Relaxed structures from a DFT study of Ru at the Σ5 (210)[001] symmetric tilt grain boundary in fcc Rh

They can include metastable forms and reference structures, such as a clean host or a free molecule. Learned potentials proposed many of the starting structures, and made any amorphous part.

A slab (Rh149Ru, net moment 6.2 μB), relaxed in r2SCAN with the first 25 atoms held:
150
Lattice="9.5015 -4.2492 0 0 8.4984 0 0 0 37.74" pbc="T T F"
Rh 8.548 -3.457 17.471
Rh 2.847 0.792 17.471
Rh 6.647 0.792 17.471
Rh 0.946 5.041 17.471
Rh 4.747 5.041 17.471
Rh 6.647 -1.758 18.122
Rh 0.947 2.491 18.122
Rh 4.747 2.491 18.122
Rh 8.548 2.491 18.122
Rh 2.847 6.74 18.122
Rh 0.947 0.028 19.313
Rh 4.747 0.028 19.313
Rh 8.548 0.028 19.313
Rh 2.847 4.278 19.313
Rh 6.647 4.278 19.313
Rh 6.647 -1.56 20.485
Rh 0.947 2.688 20.485
Rh 4.747 2.688 20.485
Rh 8.548 2.688 20.485
Rh 2.847 6.938 20.485
Rh 8.548 -3.306 21.118
Rh 2.847 0.943 21.118
Rh 6.647 0.943 21.118
Rh 0.946 5.192 21.118
Rh 4.747 5.192 21.118
Rh 6.647 -0.079 6.496
Rh 2.803 -0.022 6.487
Rh 0.945 4.123 6.489
Rh 4.745 4.17 6.497
Rh 8.589 4.228 6.487
Rh 6.641 -2.629 7.249
Rh 4.75 1.62 7.25
Ru 0.945 1.618 7.313
Rh 8.548 1.613 7.258
Rh 2.843 5.862 7.258
Rh 8.549 -0.963 8.005
Rh 4.734 -0.944 8.005
Rh 2.841 3.286 8.005
Rh 6.656 3.305 8.005
Rh 0.944 7.541 8.023
Rh 8.559 -3.459 8.918
Rh 2.832 0.79 8.917
Rh 6.64 0.793 8.92
Rh 0.945 5.029 8.916
Rh 4.751 5.043 8.92
Rh 6.647 -1.752 9.773
Rh 0.945 2.494 9.769
Rh 4.745 2.498 9.773
Rh 8.545 2.495 9.773
Rh 2.846 6.745 9.773
Rh 0.945 -0.074 10.604
Rh 4.75 -0.071 10.596
Rh 8.545 -0.071 10.593
Rh 2.848 4.179 10.593
Rh 6.642 4.178 10.596
Rh 8.545 -2.622 11.459
Rh 2.847 1.627 11.459
Rh 6.646 1.626 11.457
Rh 0.945 5.872 11.455
Rh 4.746 5.876 11.457
Rh 2.847 -0.931 12.315
Rh 6.65 -0.933 12.319
Rh 0.946 3.32 12.322
Rh 4.744 3.317 12.319
Rh 8.547 3.319 12.315
Rh 0.946 0.762 13.127
Rh 4.746 0.759 13.126
Rh 8.547 0.761 13.126
Rh 2.845 5.011 13.126
Rh 6.646 5.008 13.126
Rh 4.747 -1.781 14.017
Rh 8.547 -1.78 14.017
Rh 2.847 2.47 14.017
Rh 6.646 2.469 14.017
Rh 0.946 6.718 14.016
Rh 2.847 -0.082 14.872
Rh 6.649 -0.082 14.872
Rh 0.947 4.17 14.877
Rh 4.747 4.167 14.872
Rh 8.548 4.167 14.872
Rh 6.647 -2.648 15.671
Rh 0.946 1.603 15.669
Rh 4.746 1.601 15.671
Rh 8.547 1.603 15.67
Rh 2.846 5.852 15.67
Rh 4.748 -0.912 16.567
Rh 8.548 -0.912 16.568
Rh 2.848 3.337 16.567
Rh 6.647 3.337 16.567
Rh 0.947 7.588 16.566
Rh 4.747 -0.757 22.038
Rh 8.548 -0.757 22.037
Rh 2.847 3.492 22.038
Rh 6.648 3.492 22.038
Rh 0.947 7.742 22.038
Rh 6.648 -2.474 22.91
Rh 0.947 1.775 22.91
Rh 4.747 1.775 22.91
Rh 8.548 1.775 22.91
Rh 2.847 6.024 22.91
Rh 2.847 0.09 23.712
Rh 6.648 0.09 23.712
Rh 0.947 4.339 23.712
Rh 4.747 4.339 23.712
Rh 8.548 4.339 23.712
Rh 4.747 -1.618 24.595
Rh 8.547 -1.618 24.595
Rh 2.846 2.631 24.595
Rh 6.647 2.631 24.595
Rh 0.946 6.881 24.595
Rh 0.947 0.936 25.454
Rh 4.747 0.937 25.454
Rh 8.548 0.937 25.454
Rh 2.847 5.186 25.454
Rh 6.648 5.186 25.454
Rh 2.846 -0.752 26.27
Rh 6.647 -0.752 26.27
Rh 0.946 3.497 26.27
Rh 4.746 3.497 26.27
Rh 8.547 3.497 26.27
Rh 8.547 -2.447 27.141
Rh 2.846 1.802 27.141
Rh 6.647 1.802 27.141
Rh 0.946 6.051 27.141
Rh 4.747 6.051 27.141
Rh 0.945 0.113 27.977
Rh 4.746 0.113 27.977
Rh 8.547 0.113 27.977
Rh 2.846 4.362 27.977
Rh 6.646 4.362 27.977
Rh 6.646 -1.593 28.813
Rh 0.946 2.656 28.813
Rh 4.746 2.656 28.813
Rh 8.547 2.656 28.814
Rh 2.846 6.906 28.813
Rh 8.546 -3.331 29.726
Rh 2.845 0.918 29.726
Rh 6.646 0.918 29.726
Rh 0.945 5.167 29.726
Rh 4.745 5.167 29.726
Rh 4.746 -0.764 30.488
Rh 8.547 -0.764 30.488
Rh 2.846 3.485 30.488
Rh 6.646 3.486 30.488
Rh 0.946 7.735 30.488
Rh 6.647 -2.457 31.247
Rh 0.946 1.792 31.247
Rh 4.747 1.792 31.246
Rh 8.547 1.792 31.247
Rh 2.846 6.041 31.246
